Relaxed point defects in MgSnAsP (I212121)

Each is one defect in a periodic cell, named by the atoms that it adds and removes. Nearby atoms may have rearranged, and its site needn't be the most stable one. Unless it was free, the lattice is the bulk crystal's, which may come from another functional.

One interstitial Zn atom (As12Mg12P12Sn12Zn, charge +2), relaxed in HSE06:
49
Lattice="-2.967 -9.016 -5.8371 2.967 -9.016 5.8371 -11.8681 0 0" pbc="T T T"
Mg -2.98 -7.483 -4.479
Mg -8.926 -7.42 -4.453
Sn -5.746 -10.577 -4.399
Sn -12.056 -10.466 -4.391
Zn -8.898 -10.521 -4.334
As -7.373 -12.043 -2.963
As -1.551 -12.052 -2.891
As -10.429 -9.004 -2.949
As -4.38 -8.992 -2.899
As -13.357 -6.016 -2.943
As -7.444 -5.989 -2.897
Sn -5.903 -13.578 -1.377
Sn -11.855 -13.534 -1.434
Sn -5.957 -7.534 -1.442
Sn -11.885 -7.44 -1.374
Mg -2.966 -4.531 -1.393
Mg -8.904 -10.531 -1.334
Mg -2.958 -10.512 -1.346
Mg -8.875 -4.516 -1.318
P -1.429 -3.012 -0.054
P -7.45 -14.968 -0.009
P -1.491 -14.962 0.001
P -10.365 -12.096 0.001
P -4.455 -12.069 -0.001
P -7.445 -8.963 -0.001
P -1.468 -8.952 0
P -10.348 -6.064 0.034
P -4.442 -6.086 -0.049
P -7.373 -2.821 0.057
P -4.492 -0.164 0.068
Mg -5.957 -10.522 1.334
Mg 0.026 -10.513 1.329
Mg -5.91 -4.6 1.349
Sn -2.976 -13.529 1.424
Sn -2.969 -7.502 1.413
Mg 0.007 -4.541 1.38
Sn -8.87 -13.505 1.466
Sn -8.915 -7.539 1.479
As -7.333 -12.017 2.941
As -1.419 -12.044 2.864
As -4.52 -8.978 2.864
As 1.4 -9.023 2.943
As -7.392 -6.015 2.916
As -1.464 -6.028 2.927
Sn -2.964 -10.505 4.212
Sn -8.909 -10.531 4.351
Mg -5.946 -7.508 4.467
Mg -0.017 -7.496 4.515
P -7.488 -9.037 5.785

One interstitial Zn atom (As12Mg12P12Sn12Zn, charge +1, atomic moments summing to 0.5 μB), relaxed in HSE06:
49
Lattice="-2.967 -9.016 -5.8371 2.967 -9.016 5.8371 -11.8681 0 0" pbc="T T T"
Mg -8.907 -7.458 -4.451
Mg -2.979 -7.487 -4.469
Sn -5.8 -10.563 -4.384
Sn -12.003 -10.476 -4.383
Zn -8.902 -10.52 -4.367
As -7.414 -12.028 -2.914
As -1.549 -12.039 -2.892
As -10.395 -9.014 -2.903
As -4.383 -9 -2.892
As -7.429 -6.002 -2.901
As -1.552 -5.956 -2.942
Sn -5.872 -13.592 -1.407
Sn -11.861 -13.525 -1.438
Sn -5.942 -7.53 -1.43
Sn -11.93 -7.429 -1.416
Mg -2.982 -4.493 -1.358
Mg -8.904 -10.521 -1.347
Mg -2.96 -10.517 -1.328
Mg -8.894 -4.533 -1.346
P -7.426 -14.982 0.009
P -1.483 -14.972 -0.007
P -10.375 -12.081 -0.007
P -4.429 -12.097 0.013
P -7.431 -8.965 0.003
P -1.491 -8.935 0.003
P -10.372 -6.063 0.022
P -4.449 -6.069 -0.02
P -1.432 -2.996 -0.017
P -7.406 -2.859 -0.006
P -4.464 -0.129 0.005
Mg -5.944 -10.542 1.329
Mg 0.014 -10.496 1.321
Sn -8.888 -13.513 1.444
Sn -2.95 -13.536 1.436
Sn -2.972 -7.504 1.43
Mg -5.93 -4.558 1.356
Mg 0.009 -4.548 1.391
Sn -8.916 -7.531 1.455
As -7.346 -12.035 2.923
As -1.414 -12.023 2.875
As -4.544 -8.976 2.87
As 1.438 -9.042 2.929
As -1.427 -6.075 2.926
As -7.396 -6.012 2.913
Sn -2.977 -10.499 4.213
Sn -8.889 -10.542 4.369
Mg -5.947 -7.495 4.485
Mg 0.021 -7.526 4.49
P -7.471 -9.043 5.809

One interstitial Zn atom (As12Mg12P12Sn12Zn), relaxed in HSE06:
49
Lattice="-2.967 -9.016 -5.8371 2.967 -9.016 5.8371 -11.8681 0 0" pbc="T T T"
Mg -2.925 -7.54 -4.545
Sn -11.835 -10.495 -4.419
Sn -5.928 -10.457 -4.438
Mg -8.874 -7.513 -4.443
As -13.358 -12.021 -2.957
As -4.37 -9.035 -2.993
As -1.512 -6.048 -2.961
As -7.42 -12.01 -2.871
As -10.319 -9.03 -2.918
As -7.407 -6.054 -2.894
Sn -11.874 -13.558 -1.476
Sn -11.85 -7.515 -1.472
Mg -2.955 -4.517 -1.479
Mg -2.953 -10.536 -1.418
Sn -5.895 -7.606 -1.409
Mg -8.884 -4.514 -1.409
Sn -5.908 -13.509 -1.307
Mg -8.97 -10.555 -1.325
P -1.481 -14.989 -0.018
P -10.413 -12.137 -0.002
P -4.396 -12.058 0.039
P -7.479 -9.024 -0.02
P -1.444 -8.998 -0.05
P -10.375 -6.065 -0.041
P -4.363 -6.024 0.005
P -7.41 -2.956 -0.016
P -1.54 -3.024 -0.012
P -7.4 -14.957 0.055
Mg 0.035 -10.522 1.348
Mg -5.98 -10.532 1.351
Sn -2.942 -7.614 1.412
Sn -8.916 -7.548 1.393
Mg -5.959 -4.507 1.362
Zn -2.953 -4.523 1.395
Mg 0.048 -4.528 1.352
Sn -2.946 -13.562 1.461
Sn -8.897 -13.507 1.474
As -7.389 -12 2.935
As -1.445 -12.003 2.885
As -10.39 -9.028 2.899
As -4.502 -9.038 2.892
As -7.392 -6.037 2.878
As -1.455 -6.037 2.958
Sn -2.977 -10.538 4.371
Mg -5.855 -7.446 4.427
Sn -8.858 -10.448 4.453
Mg 0.049 -7.566 4.479
P -1.518 -9.063 5.8
P -7.276 -8.998 5.798

One interstitial Zn atom (As12Mg12P12Sn12Zn, charge -1, atomic moments summing to 0.5 μB), relaxed in HSE06:
49
Lattice="-2.967 -9.016 -5.8371 2.967 -9.016 5.8371 -11.8681 0 0" pbc="T T T"
Mg -2.885 -7.52 -4.594
Sn -11.821 -10.46 -4.461
Mg -8.872 -7.494 -4.489
Sn -5.992 -10.51 -4.401
As -13.355 -12.059 -3.065
As -4.376 -9.021 -3.043
As -10.254 -9.055 -2.948
As -1.536 -6.063 -2.916
As -7.41 -6.006 -2.935
As -7.436 -12.069 -2.822
Sn -11.881 -13.533 -1.503
Mg -2.953 -10.584 -1.523
Sn -11.813 -7.556 -1.515
Sn -5.924 -7.593 -1.48
Mg -8.913 -4.453 -1.461
Mg -3.047 -4.616 -1.413
Mg -8.956 -10.574 -1.304
Sn -5.796 -13.427 -1.183
P -1.373 -9.149 -0.207
P -10.361 -6.055 -0.11
P -1.492 -14.957 -0.039
P -10.42 -12.145 0.008
P -7.443 -9 -0.03
P -4.449 -6.153 0.02
P -7.401 -2.952 -0.039
P -7.39 -14.873 0.104
P -1.709 -3.19 0.123
P -4.334 -11.871 0.169
Sn -2.827 -7.731 1.305
Mg 0.063 -10.516 1.352
Sn -8.921 -7.518 1.359
Mg 0.002 -4.642 1.359
Mg -5.985 -4.524 1.351
Sn -8.921 -13.492 1.528
Sn -2.907 -13.489 1.461
Mg -6.009 -10.473 1.465
Zn -3.037 -4.639 1.521
As -1.383 -11.997 2.926
As -10.365 -8.995 2.867
As -4.449 -8.996 2.898
As -7.392 -6.039 2.881
As -7.486 -11.92 2.989
As -1.548 -6.079 2.958
Sn -2.96 -10.522 4.367
Mg 0.045 -7.541 4.422
Mg -5.748 -7.358 4.422
Sn -8.97 -10.408 4.618
P -7.181 -8.919 5.749
P -1.485 -9.057 5.792

One interstitial Zn atom (As12Mg12P12Sn12Zn, charge -2), loosely relaxed in HSE06:
49
Lattice="-2.967 -9.016 -5.8371 2.967 -9.016 5.8371 -11.8681 0 0" pbc="T T T"
Mg -2.863 -7.509 -4.609
Sn -11.83 -10.444 -4.507
Mg -8.859 -7.472 -4.543
Sn -6.023 -10.547 -4.383
As -13.369 -12.103 -3.159
As -4.401 -9.008 -3.063
As -10.202 -9.079 -3.013
As -7.424 -5.98 -2.955
As -1.535 -6.095 -2.869
As -7.434 -12.098 -2.779
Mg -2.991 -10.65 -1.604
Sn -11.901 -13.514 -1.516
Sn -11.779 -7.638 -1.544
Sn -5.955 -7.577 -1.487
Mg -8.948 -4.44 -1.468
Mg -3.104 -4.681 -1.374
Mg -8.97 -10.591 -1.304
Sn -5.696 -13.337 -1.078
P -1.29 -9.349 -0.365
P -10.378 -6.083 -0.13
P -7.405 -2.936 -0.077
P -1.502 -14.934 -0.032
P -10.428 -12.157 0.021
P -7.446 -9.009 -0.028
P -4.511 -6.202 0.041
P -7.365 -14.798 0.121
P -1.794 -3.293 0.2
P -4.308 -11.732 0.283
Sn -2.6 -7.743 1.15
Mg -6.012 -4.51 1.336
Mg 0.079 -10.524 1.366
Sn -8.92 -7.509 1.355
Mg -0.065 -4.757 1.385
Sn -2.898 -13.438 1.473
Sn -8.941 -13.502 1.562
Mg -6.022 -10.398 1.577
Zn -3.109 -4.731 1.612
As -4.336 -8.897 2.819
As -10.374 -8.966 2.867
As -7.393 -6.032 2.891
As -1.354 -11.996 2.961
As -7.549 -11.886 3.032
As -1.645 -6.054 3.055
Sn -2.971 -10.482 4.33
Mg 0.023 -7.505 4.41
Mg -5.638 -7.304 4.384
Sn -9.03 -10.372 4.709
P -7.13 -8.859 5.695
P -1.465 -9.07 5.784

One interstitial Zn atom (As12Mg12P12Sn12Zn, charge -4), relaxed in HSE06:
49
Lattice="-2.967 -9.016 -5.8371 2.967 -9.016 5.8371 -11.8681 0 0" pbc="T T T"
Sn -11.82 -10.463 -4.428
Mg -2.921 -7.503 -4.444
Mg -8.994 -7.542 -4.29
Sn -6.816 -10.195 -4.093
As -13.428 -12.053 -3.128
As -4.587 -8.992 -3.049
As -7.363 -5.92 -2.998
As -10.311 -9.159 -2.757
As -1.642 -5.889 -2.711
As -7.342 -12.809 -2.174
Mg -3.002 -10.492 -1.595
Sn -11.911 -13.502 -1.534
Sn -11.874 -7.492 -1.462
Sn -5.894 -7.435 -1.476
Mg -8.843 -4.391 -1.534
Mg -8.665 -10.733 -1.409
Mg -3.093 -4.372 -1.12
Sn -5.669 -14.419 -0.841
P -4.283 -12.154 -0.22
P -10.255 -6.066 -0.159
P -1.503 -9.021 -0.119
P -7.403 -8.918 -0.099
P -1.435 -14.972 -0.043
P -10.449 -12.059 -0.046
P -7.323 -2.914 0.002
P -10.372 -0.069 -0.035
P -4.534 -6.044 0.09
P -7.851 -15.362 0.406
P -2.141 -2.585 0.361
Mg 0.007 -4.244 0.759
Mg -5.781 -10.56 1.002
Sn -2.902 -7.513 1.34
Sn -2.858 -13.409 1.364
Mg 0.032 -10.45 1.359
Sn -8.949 -7.605 1.425
Sn -9.019 -13.526 1.466
Mg -5.82 -4.407 1.559
Zn -2.451 -3.885 2.275
As -1.123 -5.993 2.391
As -7.23 -11.992 2.541
As -4.537 -9.015 2.753
As -7.432 -6.008 2.824
As -1.385 -11.95 2.948
As -10.278 -9.194 3.038
Sn -2.982 -10.397 4.332
Mg 0.051 -7.428 4.275
Mg -6.001 -7.539 4.388
Sn -8.706 -10.941 4.546
P -1.694 -8.672 5.572

One interstitial Zn atom (As12Mg12P12Sn12Zn, charge -3, atomic moments summing to 0.5 μB), relaxed in HSE06:
49
Lattice="-2.967 -9.016 -5.8371 2.967 -9.016 5.8371 -11.8681 0 0" pbc="T T T"
Sn -11.808 -10.468 -4.406
Mg -2.94 -7.535 -4.422
Mg -8.956 -7.533 -4.305
Sn -6.835 -10.111 -4.19
As -13.413 -12.04 -3.076
As -4.589 -9.029 -3.041
As -7.382 -5.944 -2.936
As -10.295 -9.131 -2.774
As -1.621 -5.926 -2.745
As -7.29 -12.601 -2.342
Mg -3.02 -10.512 -1.554
Sn -11.907 -13.52 -1.505
Sn -5.877 -7.464 -1.462
Mg -8.883 -4.431 -1.458
Mg -8.723 -10.691 -1.371
Sn -11.879 -7.522 -1.45
Mg -3.079 -4.379 -1.179
Sn -11.605 -1.965 -1.198
Sn -5.785 -14.267 -0.984
P -4.309 -12.236 -0.196
P -1.509 -9.023 -0.075
P -7.398 -8.928 -0.083
P -10.313 -6.11 -0.068
P -1.431 -14.992 -0.017
P -10.439 -12.079 -0.029
P -7.334 -2.903 -0.006
P -10.349 -0.054 0.001
P -4.508 -6.037 0.076
P -2.146 -2.494 0.217
P -7.764 -15.337 0.318
Mg 0.052 -4.23 0.828
Mg -5.833 -10.617 0.997
Sn -2.878 -13.47 1.407
Mg 0.045 -10.463 1.382
Sn -2.927 -7.518 1.369
Sn -8.997 -13.544 1.463
Sn -8.93 -7.639 1.462
Mg -5.848 -4.411 1.521
Zn -2.386 -3.753 2.125
As -7.23 -12.043 2.58
As -1.241 -5.956 2.581
As -4.568 -9.054 2.713
As -7.424 -6.01 2.841
As -1.409 -11.958 2.932
As -10.221 -9.262 3.061
Sn -2.997 -10.39 4.309
Mg 0.157 -7.493 4.272
Mg -5.996 -7.581 4.361
P -1.734 -8.582 5.472
